Relaxed point defects in AlI3Cl6 (C2/c)

Each is one defect in a periodic cell, named by the atoms that it adds and removes. Nearby atoms may have rearranged, and its site needn't be the most stable one. Unless it was free, the lattice is the bulk crystal's, which may come from another functional.

One Al vacancy (Al7Cl48I24, charge -1), loosely relaxed in r2SCAN+rVV10:
79
Lattice="13.642 3.5532 0.0495 0 14.2127 0 -4.8433 7.1064 13.1703" pbc="T T T"
Cl 9.075 5.906 0.084
Cl 9.113 13.038 0.054
Al 9.913 3.925 0.528
Al 9.887 11.041 0.526
Cl 8.3 9.65 0.614
Cl 8.341 16.745 0.634
I 0.318 12.679 1.222
Cl 2.538 14.454 1.183
I 0.269 5.499 1.299
Cl 2.578 7.25 1.319
Cl 11.97 7.71 1.428
Cl 12.043 14.847 1.368
I 7.191 13.135 2.168
I 7.195 5.933 2.266
Cl 11.02 11.269 2.29
Cl 11.081 18.375 2.277
Cl 5.667 16.661 2.748
Cl 5.754 9.529 2.753
I 2.118 10.935 2.772
I 2.128 3.795 3.005
I 9.115 7.417 3.827
Cl 5.468 13.13 3.787
I 9.167 14.601 3.8
Cl 5.487 5.988 3.888
Cl 0.194 7.682 4.376
I 4.026 9.5 4.355
I 4.044 16.73 4.619
Cl 1.345 14.063 4.659
Cl -0.819 11.07 5.188
Cl -0.817 4.117 5.321
I 10.932 9.073 5.414
Cl 8.668 10.905 5.396
I 11.014 16.121 5.415
Cl 8.814 18.008 5.504
Cl 2.674 13.184 5.845
Cl 2.978 6.147 6.033
Al 1.349 7.475 6.128
Cl 6.573 8.37 6.599
Cl 2.143 9.48 6.556
Cl 6.638 15.489 6.583
Cl 2.481 16.74 6.625
Al 7.363 10.361 7.056
Cl 5.75 11.742 7.098
Al 7.491 17.442 7.144
Cl 5.947 18.867 7.265
Cl -0.458 13.858 7.711
Cl 0.091 6.894 7.814
I -2.199 8.655 7.858
I -2.204 15.675 7.905
Cl 9.553 13.621 8.01
Cl 9.646 20.949 8.12
I 4.658 15.35 8.687
I 4.755 8.261 8.842
Cl 8.446 10.181 8.851
Cl 8.578 17.095 8.915
Cl 3.248 11.795 9.269
I -0.339 17.307 9.318
I -0.366 10.329 9.41
Cl 3.376 18.915 9.405
I 6.558 13.965 10.271
Cl 2.934 15.316 10.288
I 6.715 21.038 10.401
Cl 3.035 8.252 10.456
Cl -2.278 6.518 10.919
I 1.574 11.803 10.949
Cl -2.294 13.599 11.046
I 1.611 18.888 10.965
Cl -3.258 10.195 11.745
I 8.504 12.33 11.941
Cl -3.195 17.189 11.866
Cl 6.302 10.492 11.986
Cl 6.295 17.566 12.003
I 8.53 19.367 11.965
Cl 0.51 8.114 12.524
Cl 0.513 15.21 12.586
Al -1.084 20.95 12.642
Al -1.074 13.826 12.744
Cl -0.334 18.952 13.12
Cl -0.231 11.837 13.158

One Al vacancy (Al7Cl48I24, charge -3), loosely relaxed in r2SCAN+rVV10:
79
Lattice="13.642 3.5532 0.0495 0 14.2127 0 -4.8433 7.1064 13.1703" pbc="T T T"
Cl 4.55 11.928 0.04
Al 9.85 3.954 0.418
Al 9.904 11.13 0.463
Cl 8.339 9.7 0.557
Cl 8.32 16.742 0.615
I 0.304 5.591 1.26
Cl 2.608 7.346 1.341
Cl 12.071 7.717 1.293
I 0.285 12.715 1.274
Cl 2.53 14.504 1.273
Cl 12.026 14.861 1.332
Cl 11.115 4.2 2.09
I 7.148 5.998 2.223
Cl 11.04 11.28 2.24
I 7.056 13.021 2.597
Cl 5.693 9.516 2.76
I 2.074 11.01 2.823
Cl 5.6 16.625 2.756
I 2.133 3.922 3.023
Cl 5.504 6.027 3.92
I 9.383 7.4 3.86
I 9 14.519 3.86
Cl 0.254 7.805 4.305
Cl 4.979 13.12 4.297
I 4.016 9.561 4.414
Cl 0.396 14.83 4.366
I 3.97 16.721 4.611
Cl -0.703 16.629 4.733
I 11.569 8.419 5.228
Cl -0.758 11.363 5.199
I 11.009 16.345 5.392
Cl 8.674 18.061 5.429
Cl 8.837 10.926 5.548
Cl 3.236 13.188 5.686
Cl 2.94 6.2 6.062
Al 1.332 7.558 6.095
Cl 6.708 8.343 6.608
Cl 2.115 9.539 6.602
Cl 6.562 15.515 6.606
Cl 2.478 16.747 6.692
Al 7.555 10.326 7.129
Al 7.439 17.475 7.108
Cl 5.902 11.639 7.322
Cl 5.866 18.866 7.297
Cl -0.003 6.908 7.692
I -2.276 8.687 7.76
Cl 9.504 13.665 8.048
Cl -0.122 13.927 8.03
I -2.023 15.555 8.024
Cl 9.698 20.72 8.113
I 4.839 8.287 8.734
I 4.588 15.376 8.673
Cl 8.581 17.132 8.849
Cl 8.588 10.021 8.952
Cl 3.151 11.816 9.256
I -0.443 10.28 9.37
I -0.328 17.389 9.395
Cl 3.376 18.96 9.45
I 6.495 14.029 10.255
Cl 2.887 15.338 10.302
I 6.753 21.048 10.325
Cl 3.109 8.295 10.364
Cl -2.239 6.587 11
I 1.505 11.764 10.952
I 1.634 19.001 11.036
Cl -2.397 13.57 11.117
Cl 6.19 10.503 11.834
Cl -3.316 10.131 11.887
I 8.432 12.267 11.922
Cl -3.222 17.236 11.893
I 8.51 19.377 11.941
Cl 6.369 17.549 11.979
Cl 0.49 15.168 12.54
Cl 0.521 8.179 12.576
Al -1.071 21.025 12.744
Al -1.108 13.806 12.765
Cl 4.161 13.031 13.145
Cl 4.394 20.176 13.053
Cl -0.337 11.795 13.158

One Al vacancy (Al7Cl48I24, charge -2, atomic moments summing to 0.7 μB), loosely relaxed in r2SCAN+rVV10:
79
Lattice="13.642 3.5532 0.0495 0 14.2127 0 -4.8433 7.1064 13.1703" pbc="T T T"
Cl 4.568 11.925 0.032
Al 9.861 3.945 0.425
Al 9.889 11.114 0.466
Cl 8.333 9.676 0.583
Cl 8.321 16.745 0.627
I 0.295 5.582 1.263
Cl 2.583 7.344 1.318
Cl 12.069 7.698 1.321
I 0.28 12.712 1.284
Cl 2.534 14.496 1.27
Cl 12.019 14.866 1.35
Cl 11.12 18.412 2.103
I 7.145 5.992 2.208
Cl 11.02 11.29 2.244
I 7.024 13.001 2.607
Cl 5.707 9.538 2.773
I 2.078 11 2.819
Cl 5.588 16.64 2.769
I 2.119 3.935 3.019
I 9.343 7.36 3.81
Cl 5.503 6.036 3.903
I 8.967 14.517 3.853
Cl 0.219 7.752 4.313
Cl 4.937 13.169 4.318
I 4.012 9.554 4.411
Cl 0.354 14.851 4.502
I 3.959 16.741 4.623
Cl -0.741 16.658 4.823
Cl -0.765 11.348 5.181
I 11.499 8.383 5.259
I 10.999 16.323 5.381
Cl 8.678 18.06 5.424
Cl 8.858 10.908 5.537
Cl 3.207 13.198 5.688
Cl 2.942 6.199 6.055
Al 1.323 7.545 6.094
Cl 6.716 8.342 6.595
Cl 2.1 9.534 6.578
Cl 6.579 15.51 6.617
Cl 2.464 16.776 6.684
Al 7.56 10.327 7.118
Al 7.436 17.476 7.105
Cl 5.911 11.645 7.295
Cl 5.86 18.865 7.281
Cl -0.001 6.908 7.708
I -2.276 8.702 7.771
Cl 9.493 13.665 8.04
Cl -0.124 13.934 7.959
I -1.967 15.577 7.978
Cl 9.836 20.815 8.05
I 4.858 8.275 8.727
I 4.614 15.374 8.701
Cl 8.599 17.188 8.844
Cl 8.586 10.016 8.944
Cl 3.159 11.812 9.25
I -0.437 10.296 9.366
I -0.259 17.397 9.438
Cl 3.362 18.938 9.438
I 6.526 14.003 10.271
Cl 2.904 15.329 10.321
I 6.769 21.013 10.321
Cl 3.14 8.276 10.363
I 1.515 11.773 10.947
Cl -2.238 6.572 10.997
I 1.633 18.98 11.034
Cl -2.36 13.621 11.067
Cl 6.198 10.497 11.84
Cl -3.321 10.14 11.865
I 8.433 12.271 11.911
Cl -3.233 17.236 11.89
Cl 6.374 17.531 12
I 8.506 19.365 11.972
Cl 0.532 8.168 12.567
Cl 0.499 15.19 12.555
Al -1.104 13.827 12.75
Al -1.068 21.024 12.738
Cl 4.35 20.143 13.017
Cl -0.34 11.816 13.152
Cl 4.17 13.028 13.163

One Al vacancy (Al7Cl48I24, charge -4, atomic moments summing to 0.7 μB), loosely relaxed in r2SCAN+rVV10:
79
Lattice="13.642 3.5532 0.0495 0 14.2127 0 -4.8433 7.1064 13.1703" pbc="T T T"
Cl 4.576 11.923 0.024
Al 9.793 3.967 0.435
Al 9.886 11.136 0.472
Cl 8.264 2.535 0.563
Cl 8.335 9.694 0.573
I 0.169 12.871 0.955
Cl 11.869 15.061 1.036
I 0.284 5.623 1.225
Cl 2.529 14.525 1.18
Cl 2.584 7.342 1.32
Cl 12.044 7.748 1.289
Cl 10.97 4.225 2.159
I 7.14 5.982 2.242
Cl 11.009 11.303 2.254
I 7.048 12.99 2.638
I 1.987 10.95 2.719
Cl 5.569 16.621 2.789
Cl 5.791 9.489 2.931
I 2.118 3.943 2.989
I 9.385 7.406 3.863
I 8.995 14.522 3.864
Cl 5.521 5.986 3.96
Cl 0.232 7.766 4.331
Cl 0.369 14.779 4.252
Cl 4.951 13.143 4.369
I 4.128 9.477 4.607
I 3.884 16.715 4.629
Cl -0.706 16.565 4.659
Cl -0.723 11.382 5.125
I 11.596 8.392 5.218
I 11.031 16.33 5.403
Cl 8.674 18.072 5.452
Cl 8.911 10.926 5.612
Cl 3.234 13.208 5.734
Cl 2.897 6.142 6.091
Al 1.325 7.54 6.112
Cl 6.56 15.521 6.607
Cl 2.319 16.804 6.599
Cl 6.89 8.295 6.713
Cl 2.09 9.492 6.69
Al 7.428 17.475 7.113
Al 7.624 10.325 7.192
Cl 5.857 18.872 7.296
Cl 5.961 11.625 7.352
Cl -0.034 6.889 7.703
I -2.262 8.696 7.748
Cl -0.102 13.935 7.995
I -2.016 15.556 8.004
Cl 9.517 13.677 8.065
Cl 9.721 20.736 8.115
I 4.886 8.263 8.674
I 4.62 15.397 8.706
Cl 8.562 17.15 8.865
Cl 8.628 10.078 9.04
Cl 3.127 11.845 9.233
I -0.442 10.284 9.366
I -0.314 17.384 9.403
Cl 3.368 18.936 9.436
Cl 3.115 8.28 10.27
I 6.615 13.984 10.346
I 6.761 21.04 10.332
Cl 2.943 15.343 10.361
Cl -2.152 6.58 10.926
I 1.504 11.784 10.951
I 1.634 18.979 11.045
Cl -2.37 13.553 11.095
Cl -3.188 17.21 11.842
Cl 6.158 10.562 11.852
Cl -3.271 10.07 11.983
I 8.435 12.251 12.006
Cl 6.369 17.559 12.003
I 8.527 19.389 11.967
Cl 0.568 8.164 12.543
Cl 0.487 15.172 12.562
Al -1.038 21.02 12.708
Al -1.108 13.805 12.765
Cl 4.362 20.167 13.025
Cl 4.118 13.046 13.141
Cl -0.33 11.796 13.166

One I vacancy (Al8Cl48I23, charge -1), loosely relaxed in r2SCAN+rVV10:
79
Lattice="13.642 3.5532 0.0495 0 14.2127 0 -4.8433 7.1064 13.1703" pbc="T T T"
Cl 9.159 13.03 0.103
Al 9.881 3.908 0.504
Cl 8.289 2.531 0.61
Cl 8.242 9.668 0.645
Al 9.87 11.01 0.563
Cl 2.517 7.333 1.191
I 0.319 12.697 1.238
I 0.273 5.552 1.252
Cl 2.538 14.491 1.266
Cl 12.073 14.821 1.341
Cl 12.034 7.678 1.447
I 7.177 5.998 2.192
I 7.257 13.128 2.243
Cl 11 11.185 2.338
Cl 11.023 18.357 2.258
Cl 5.751 9.578 2.783
I 2.115 11.021 2.847
Cl 5.695 16.665 2.812
I 2.096 3.902 2.866
Cl 5.458 6.019 3.81
I 9.13 7.395 3.804
I 9.209 14.634 3.846
Cl 5.535 13.132 3.865
Cl 0.318 14.82 4.218
Cl 0.191 7.709 4.346
I 4.046 9.551 4.417
I 3.978 16.62 4.456
Cl -0.784 11.262 5.194
Cl -0.84 3.887 5.29
I 10.97 8.901 5.467
Cl 8.795 10.842 5.475
I 10.994 16.254 5.456
Cl 8.755 18.029 5.505
Cl 2.948 6.114 5.963
Cl 2.913 13.202 6.002
Al 1.35 7.484 6.092
Al 1.257 14.536 6.101
Cl 6.684 8.301 6.621
Cl 2.15 9.467 6.581
Cl 6.646 15.447 6.632
Cl 2.113 16.539 6.576
Al 7.487 10.281 7.127
Al 7.448 17.431 7.144
Cl 5.897 11.668 7.204
Cl 5.84 18.799 7.189
Cl -0.107 14.042 7.641
Cl 0.087 6.894 7.767
I -2.154 8.682 7.799
Cl 9.584 13.63 7.986
Cl -2.906 16.827 8.19
I 4.79 8.186 8.791
I 4.725 15.353 8.785
Cl 8.583 10.044 8.911
Cl 8.528 17.193 8.929
I -0.892 17.63 9.267
Cl 3.177 18.806 9.259
I -0.336 10.329 9.392
Cl 3.333 11.736 9.355
Cl 3.079 8.154 10.417
I 6.65 13.914 10.365
Cl 2.997 15.295 10.387
I 6.761 20.933 10.363
I 1.592 11.78 10.949
Cl -2.267 13.653 10.892
I 1.485 18.81 10.915
Cl -2.304 6.675 11.008
Cl -3.276 10.187 11.81
Cl -3.252 17.181 11.942
Cl 6.3 10.445 11.986
I 8.504 12.293 11.959
Cl 6.267 17.494 12.05
I 8.512 19.314 12.049
Cl 0.484 15.259 12.526
Cl 0.536 8.132 12.596
Al -1.108 13.88 12.627
Al -1.08 20.993 12.72
Cl -0.301 11.889 13.112
Cl 4.228 13.002 13.195
Cl -0.371 18.985 13.174

One Cl vacancy (Al8Cl47I24, charge +1), loosely relaxed in r2SCAN+rVV10:
79
Lattice="13.642 3.5532 0.0495 0 14.2127 0 -4.8433 7.1064 13.1703" pbc="T T T"
Cl 9.046 13.051 0.041
Cl 4.58 4.752 0.068
Cl 9.103 5.915 0.086
Al 9.866 11.04 0.471
Al 9.927 3.949 0.604
Cl 8.259 9.68 0.589
Cl 8.325 16.808 0.852
Cl 2.496 14.42 0.996
I 0.315 12.623 1.209
I 0.256 5.599 1.253
Cl 2.529 7.319 1.271
Cl 11.964 7.8 1.325
Cl 12.097 14.752 1.561
I 7.166 6.015 2.217
Cl 11.011 11.293 2.222
I 7.312 13.08 2.285
Cl 11.164 18.475 2.292
I 1.911 3.737 2.667
Cl 5.807 9.568 2.718
I 2.202 10.995 2.779
Cl 5.621 16.607 3.312
Cl 5.398 6.054 3.774
I 9.082 7.476 3.807
I 9.205 14.506 3.773
Cl 5.697 12.964 4.007
I 3.523 16.042 4.188
Cl 0.087 7.905 4.341
I 4.111 9.531 4.352
Cl 0.603 15.206 4.82
Cl -0.843 4.208 5.221
Cl -0.428 11.847 5.327
I 10.903 9.163 5.379
Cl 8.654 10.929 5.418
I 10.87 16.569 5.439
Cl 8.69 17.894 5.357
Cl 2.814 6.043 5.772
Al 1.311 7.502 6.012
Cl 2.857 12.89 6.147
Al 0.864 13.521 6.12
Cl 2.242 9.423 6.546
Cl 6.65 8.326 6.647
Cl 6.659 15.29 6.628
Cl 5.839 18.707 6.991
Al 7.446 10.317 7.134
Al 7.37 17.279 7.099
Cl 5.826 11.661 7.291
Cl 0.094 6.947 7.736
I -2.104 8.785 7.743
Cl 9.651 13.755 7.913
I -2.223 15.84 7.926
Cl 9.544 20.795 7.95
Cl 0.064 13.94 8.062
I 4.744 8.228 8.809
Cl 8.647 10.096 8.849
I 4.716 15.283 8.802
Cl 8.571 17.183 8.813
Cl 3.32 18.882 9.154
I -0.298 17.503 9.373
I -0.283 10.33 9.463
Cl 3.354 11.715 9.488
I 6.678 21 10.342
I 6.689 13.826 10.386
Cl 3.032 15.31 10.441
Cl 3.06 8.206 10.46
Cl -2.008 6.538 10.783
I 1.704 18.918 10.869
Cl -2.285 13.536 11.011
I 1.628 11.732 11.096
Cl -3.266 10.12 11.754
Cl -3.187 17.176 11.757
Cl 6.262 17.586 11.943
I 8.536 19.36 11.926
I 8.512 12.242 11.953
Cl 6.285 10.4 12.074
Cl 0.473 15.233 12.541
Al -0.943 20.982 12.581
Cl 0.612 8.192 12.661
Al -1.092 13.831 12.726
Cl -0.089 19.031 13.128

One Cl vacancy (Al8Cl47I24, charge -1), loosely relaxed in r2SCAN+rVV10:
79
Lattice="13.642 3.5532 0.0495 0 14.2127 0 -4.8433 7.1064 13.1703" pbc="T T T"
Cl 4.611 4.743 0.02
Cl 9.066 5.91 0.034
Cl 4.604 11.856 0.019
Cl 9.012 12.954 0.049
Al 9.875 3.925 0.522
Al 9.804 10.911 0.469
Cl 8.101 9.654 0.72
Cl 8.281 16.764 0.658
I 0.218 5.605 1.1
Cl 2.501 7.349 1.097
I 0.218 12.556 1.235
Cl 2.472 14.388 1.19
Cl 12.023 7.689 1.372
Cl 11.939 14.77 1.493
I 7.197 6.006 2.222
I 7.202 13.089 2.2
Cl 10.904 11.161 2.267
Cl 11.027 18.399 2.268
Cl 5.694 16.689 2.749
I 2.011 3.969 2.758
I 2.075 10.951 2.836
Cl 5.746 9.581 2.864
Cl 5.486 6.015 3.848
I 9.128 7.442 3.8
Cl 5.482 13.14 3.841
I 9.095 14.523 3.783
Cl 0.138 7.669 4.339
Cl 0.194 14.799 4.339
I 3.978 16.683 4.371
I 4.009 9.543 4.466
Cl -0.819 4.117 5.253
Cl -0.814 11.239 5.252
I 10.928 9.085 5.399
Cl 8.723 10.89 5.415
I 10.926 16.194 5.386
Cl 8.695 17.99 5.423
Cl 2.905 6.099 5.963
Cl 2.945 13.212 5.986
Al 1.302 7.465 6.087
Al 1.338 14.574 6.097
Cl 6.708 8.303 6.614
Cl 2.048 9.468 6.556
Cl 2.112 16.576 6.564
Cl 6.65 15.446 6.658
Al 7.46 10.287 7.106
Al 7.463 17.431 7.147
Cl 5.885 11.689 7.21
Cl 5.874 18.814 7.245
Cl 0.06 6.861 7.784
I -2.152 8.684 7.844
Cl 0.099 13.977 7.785
I -2.164 15.786 7.829
Cl 9.615 13.669 8.008
Cl 9.59 20.74 7.988
I 4.801 8.172 8.844
Cl 8.646 10.102 8.839
I 4.769 15.355 8.83
Cl 8.623 17.194 8.883
Cl 3.291 18.864 9.323
I -0.302 10.306 9.417
Cl 3.336 11.747 9.351
I -0.369 17.424 9.448
I 6.706 13.877 10.386
Cl 3.107 8.16 10.499
Cl 3.065 15.32 10.462
I 7.139 21.002 10.674
Cl -2.11 13.501 10.847
Cl -2.215 6.457 10.935
I 1.634 11.748 10.979
I 1.605 18.873 10.965
Cl -3.21 10.055 11.801
Cl 6.281 10.436 12.009
I 8.533 12.203 11.978
Cl 6.108 17.406 11.976
I 9.193 19.891 12.051
Cl 0.483 8.124 12.593
Al -1.045 13.81 12.632
Cl 0.529 15.212 12.563
Al -1.083 20.927 12.695

One interstitial Al atom (Al9Cl48I24, charge +1), loosely relaxed in r2SCAN+rVV10:
81
Lattice="13.642 3.5532 0.0495 0 14.2127 0 -4.8433 7.1064 13.1703" pbc="T T T"
Cl 4.514 4.636 0.055
Cl 9.071 12.94 0.051
Cl 5.258 7.983 0.228
Al 9.994 3.775 0.274
Cl 8.459 16.538 0.387
Al 9.842 10.953 0.557
Cl 8.252 9.556 0.682
Cl 1.971 7.162 0.868
I -0.17 5.114 1.134
Cl 11.584 7.311 1.156
I 0.37 12.54 1.243
Cl 2.567 14.367 1.178
Cl 12.137 14.679 1.442
Cl 10.969 18.286 2.139
I 7.2 13.102 2.22
Cl 10.973 11.182 2.319
Al 5.689 7.484 2.382
I 7.646 5.869 2.609
I 1.784 3.658 2.713
Cl 5.626 16.697 2.674
I 2.074 11.014 2.912
Cl 5.911 9.499 3.24
Cl 4.129 6.436 3.252
I 9.138 14.606 3.756
Cl 5.497 13.103 3.86
I 9.402 7.626 4.122
Cl 0.21 14.736 4.265
I 3.931 16.697 4.318
Cl 0.243 7.79 4.369
I 3.778 9.609 4.912
Cl -0.805 11.204 5.149
I 10.988 16.223 5.323
Cl 8.835 18.049 5.431
Cl -0.662 4.454 5.533
Cl 8.736 11.04 5.526
I 11.056 9.389 5.654
Cl 2.948 13.211 6.01
Al 1.332 14.572 6.04
Al 1.188 7.428 6.204
Cl 2.787 6.092 6.266
Cl 6.67 15.508 6.546
Cl 2.091 16.577 6.511
Cl 6.727 8.358 6.636
Cl 2 9.562 6.674
Al 7.465 17.495 7.043
Cl 5.876 18.884 7
Al 7.477 10.349 7.174
Cl 5.857 11.703 7.283
Cl 0.041 14 7.697
I -2.141 15.876 7.773
Cl -0.041 7.062 7.94
I -2.277 8.88 7.899
Cl 9.556 13.924 7.987
Cl 9.656 20.876 8.02
I 4.783 8.202 8.749
I 4.847 15.344 8.739
Cl 8.539 17.29 8.845
Cl 8.636 10.066 8.904
I -0.278 10.496 9.401
Cl 3.41 11.734 9.352
I -0.255 17.425 9.415
Cl 3.425 18.793 9.387
Cl 2.978 8.123 10.264
I 6.808 13.922 10.287
I 6.688 20.892 10.326
Cl 3.145 15.305 10.387
Cl -1.64 13.905 10.798
Cl -2.194 6.4 10.92
I 1.745 11.747 10.993
I 1.705 18.831 10.988
Cl -3.071 10.169 11.674
I 8.679 12.294 11.839
Cl -3.296 17.18 11.754
I 8.475 19.303 11.92
Cl 6.674 10.258 11.981
Cl 6.241 17.465 12.033
Cl 0.545 8.074 12.495
Cl 4.385 12.73 12.664
Al -1.025 20.89 12.651
Al -1.243 13.627 12.811
Cl -0.208 18.914 13.178

One interstitial Al atom (Al9Cl48I24, charge +3), loosely relaxed in r2SCAN+rVV10:
81
Lattice="13.642 3.5532 0.0495 0 14.2127 0 -4.8433 7.1064 13.1703" pbc="T T T"
Cl 4.551 11.821 0.024
Cl 4.711 4.643 0.108
Al 9.964 11.141 0.388
Cl 8.199 9.655 0.64
Cl 8.446 16.576 0.689
Al 10.467 17.125 0.726
Cl 2.657 7.312 1.239
I 0.386 12.922 1.245
I 0.255 5.493 1.257
Cl 11.993 7.688 1.337
Cl 2.534 14.368 1.313
Cl 11.726 15.286 1.274
Cl 10.992 4.419 2.095
Cl 10.919 11.158 2.233
I 7.054 13.067 2.343
I 7.09 5.875 2.521
I 2.038 3.864 2.885
Cl 5.639 9.529 2.869
I 2.047 10.937 2.926
Cl 5.688 16.619 2.888
Cl 5.333 13.091 3.923
I 9.037 14.503 3.93
Cl 5.331 5.966 4.036
I 9.067 7.443 3.952
Cl 0.186 7.654 4.337
Cl 0.136 14.811 4.414
I 3.902 9.534 4.489
I 3.938 16.64 4.486
Cl -0.846 11.113 5.142
Cl -0.873 4.103 5.222
I 10.996 16.155 5.332
I 10.926 9.11 5.415
Cl 8.693 10.918 5.444
Cl 8.739 17.993 5.413
Cl 2.932 6.054 6.016
Cl 2.915 13.186 6.022
Al 1.298 7.393 6.107
Al 1.308 14.554 6.147
Cl 6.52 8.407 6.605
Cl 2.078 9.407 6.606
Cl 2.109 16.543 6.646
Cl 6.727 15.413 6.685
Al 7.417 10.354 7.122
Cl 5.86 11.781 7.24
Al 7.585 17.551 7.174
Cl 5.898 18.78 7.281
Cl 0.04 6.801 7.785
Cl 0.07 13.946 7.838
I -2.161 15.744 7.842
I -2.163 8.62 7.851
Cl 9.646 13.652 8.012
Cl 9.57 20.684 7.995
I 5.115 15.358 8.552
I 4.742 8.23 8.838
Cl 8.562 10.049 8.862
Cl 8.695 17.107 8.892
Cl 3.393 11.775 9.311
Cl 3.243 18.947 9.305
I -0.286 10.238 9.359
I -0.378 17.429 9.396
Cl 2.951 15.528 10.334
I 6.7 21.05 10.342
I 6.874 13.864 10.378
Cl 3.055 8.205 10.484
I 1.708 11.651 10.932
Cl -1.942 13.654 10.937
I 1.552 18.975 10.931
Cl -2.287 6.495 11.011
Cl -3.133 10.077 11.84
Cl 6.339 10.457 11.896
I 8.603 12.255 11.947
Cl -3.183 17.248 11.908
Cl 6.195 17.487 11.886
I 8.586 19.414 11.944
Al 2.854 15.105 12.429
Al -1.063 20.908 12.701
Cl 0.473 22.34 12.683
Al -1.026 13.628 12.799
Cl 0.665 15.223 12.762
Cl 3.938 13.419 13.032
Cl 4.123 20.097 13.175

One interstitial Al atom (Al9Cl48I24, charge -1), loosely relaxed in r2SCAN+rVV10:
81
Lattice="13.642 3.5532 0.0495 0 14.2127 0 -4.8433 7.1064 13.1703" pbc="T T T"
Cl 8.816 5.857 0.107
Cl 9.411 12.832 0.232
Al 9.758 3.955 0.592
Al 10.097 10.784 0.611
Cl 8.302 16.637 0.62
Cl 8.386 9.592 0.794
I 0.623 5.414 1.163
Cl 3.086 7.93 1.153
I 0.196 12.688 1.2
Cl 2.437 14.418 1.189
Cl 11.954 14.821 1.319
Cl 11.182 7.735 1.845
I 7.286 13.038 2.194
I 6.94 6.02 2.397
Cl 11.358 11.033 2.369
Cl 10.884 18.386 2.359
I 2.546 3.885 2.58
Cl 5.702 9.649 2.836
I 2.02 11.035 2.814
Cl 6.122 16.598 2.898
Al 12.407 8.791 3.251
Cl 5.442 13.157 3.643
I 9.204 14.518 3.789
Cl 5.233 6.056 4.011
I 8.733 7.564 4.19
Cl 0.229 14.753 4.226
Cl 0.134 7.409 4.289
I 3.941 9.563 4.376
I 4.293 16.559 4.385
Cl -0.166 3.956 4.533
Cl -0.769 11.187 5.247
Cl 8.004 11.319 5.364
I 11.006 16.184 5.372
I 10.703 9.155 5.45
Cl 8.835 18.023 5.452
Cl 2.891 13.129 5.919
Al 1.366 14.582 5.988
Cl 2.867 5.913 6.091
Al 1.248 7.245 6.131
Cl 1.936 9.286 6.491
Cl 2.241 16.512 6.492
Cl 6.893 15.377 6.631
Cl 6.436 8.445 6.756
Al 7.149 10.525 7.123
Al 7.594 17.39 7.137
Cl 5.974 18.735 7.269
Cl 5.437 11.717 7.464
Cl 0.044 14.072 7.659
I -2.129 15.952 7.734
Cl -0.072 6.735 7.768
I -2.242 8.661 7.797
Cl 9.603 13.723 7.94
Cl 9.597 20.844 8.089
I 4.843 15.285 8.655
Cl 8.415 10.292 8.809
I 4.667 8.235 8.907
Cl 8.751 17.183 8.888
I -0.37 10.305 9.408
Cl 3.249 11.628 9.39
I -0.286 17.443 9.415
Cl 3.398 18.789 9.473
Cl 3.075 15.234 10.207
I 6.711 13.906 10.352
I 6.657 20.972 10.418
Cl 2.983 8.086 10.574
Cl -2.256 6.477 10.929
Cl -2.032 14.012 10.901
I 1.517 11.765 10.989
I 1.66 18.837 11.066
Cl -3.178 10.065 11.701
Cl -3.301 17.398 11.731
I 8.607 19.381 11.958
Cl 6.25 10.575 12.094
I 8.509 12.335 12.058
Cl 6.491 17.363 12.091
Cl 0.99 15.233 12.346
Cl 0.439 8.135 12.638
Al -0.825 14.17 12.639
Al -1.123 20.937 12.691
Cl -0.328 12.051 13.066
Cl -0.299 18.955 13.171

One interstitial Al atom (Al9Cl48I24, charge +2, atomic moments summing to 0.7 μB), loosely relaxed in r2SCAN+rVV10:
81
Lattice="13.642 3.5532 0.0495 0 14.2127 0 -4.8433 7.1064 13.1703" pbc="T T T"
Cl 4.572 11.833 0.031
Cl 4.66 4.649 0.145
Al 9.935 11.097 0.376
Cl 8.448 16.552 0.608
Cl 8.128 9.701 0.697
Al 10.47 17.097 0.696
I 0.418 12.901 1.231
I 0.15 5.377 1.304
Cl 2.482 7.225 1.301
Cl 2.552 14.363 1.291
Cl 11.76 15.266 1.254
Cl 11.876 7.588 1.408
Cl 10.959 4.366 2.104
Cl 10.908 11.145 2.213
I 7.138 13.097 2.269
I 7.057 5.88 2.562
Cl 5.676 16.649 2.829
I 2.033 3.767 2.93
I 2.067 10.955 2.925
Cl 5.726 9.624 3.046
I 9.163 14.53 3.8
Cl 5.459 13.128 3.898
I 9.045 7.471 3.971
Cl 5.285 5.992 4.064
Cl 0.177 7.662 4.33
Cl 0.187 14.839 4.428
I 4 16.633 4.501
I 3.905 9.575 4.567
Cl -0.871 4.113 5.218
Cl -0.806 11.125 5.179
I 11.034 16.203 5.271
Cl 8.956 18.135 5.348
I 10.941 9.143 5.418
Cl 8.706 10.942 5.458
Cl 2.901 6.065 6.03
Cl 2.921 13.147 6.004
Al 1.267 7.402 6.114
Al 1.348 14.543 6.167
Cl 6.886 15.543 6.204
Cl 6.57 8.384 6.62
Cl 2.026 9.415 6.63
Cl 2.198 16.504 6.689
Al 7.63 17.453 6.96
Al 7.432 10.35 7.132
Cl 5.848 11.74 7.24
Cl 6.034 18.815 7.174
Cl 0.007 6.803 7.784
I -2.195 8.662 7.843
Cl 0.07 13.955 7.833
Cl 9.644 13.721 7.944
I -2.165 15.776 7.865
Cl 9.594 20.742 8.034
I 5.191 15.305 8.643
Cl 8.753 17.071 8.71
I 4.765 8.235 8.814
Cl 8.578 10.057 8.872
Cl 3.359 11.793 9.34
Cl 3.25 18.947 9.284
I -0.323 10.265 9.37
I -0.389 17.457 9.388
I 6.836 13.91 10.338
I 6.671 20.981 10.307
Cl 3.051 8.216 10.435
Cl 2.607 15.5 10.483
I 1.666 11.663 10.947
I 1.564 19.004 10.913
Cl -2.226 6.453 10.963
Cl -1.919 13.722 10.98
Cl 6.384 10.435 11.893
Cl -3.254 17.177 11.887
Cl 6.155 17.404 11.887
I 8.526 19.318 11.896
Cl -3.027 10.028 11.951
I 8.688 12.225 12.058
Al 2.671 15.131 12.524
Al -1.049 20.908 12.677
Cl 0.477 22.352 12.663
Al -1.103 13.635 12.886
Cl 3.824 13.466 13.109
Cl 0.524 15.236 13.112
Cl 4.178 20.087 13.107
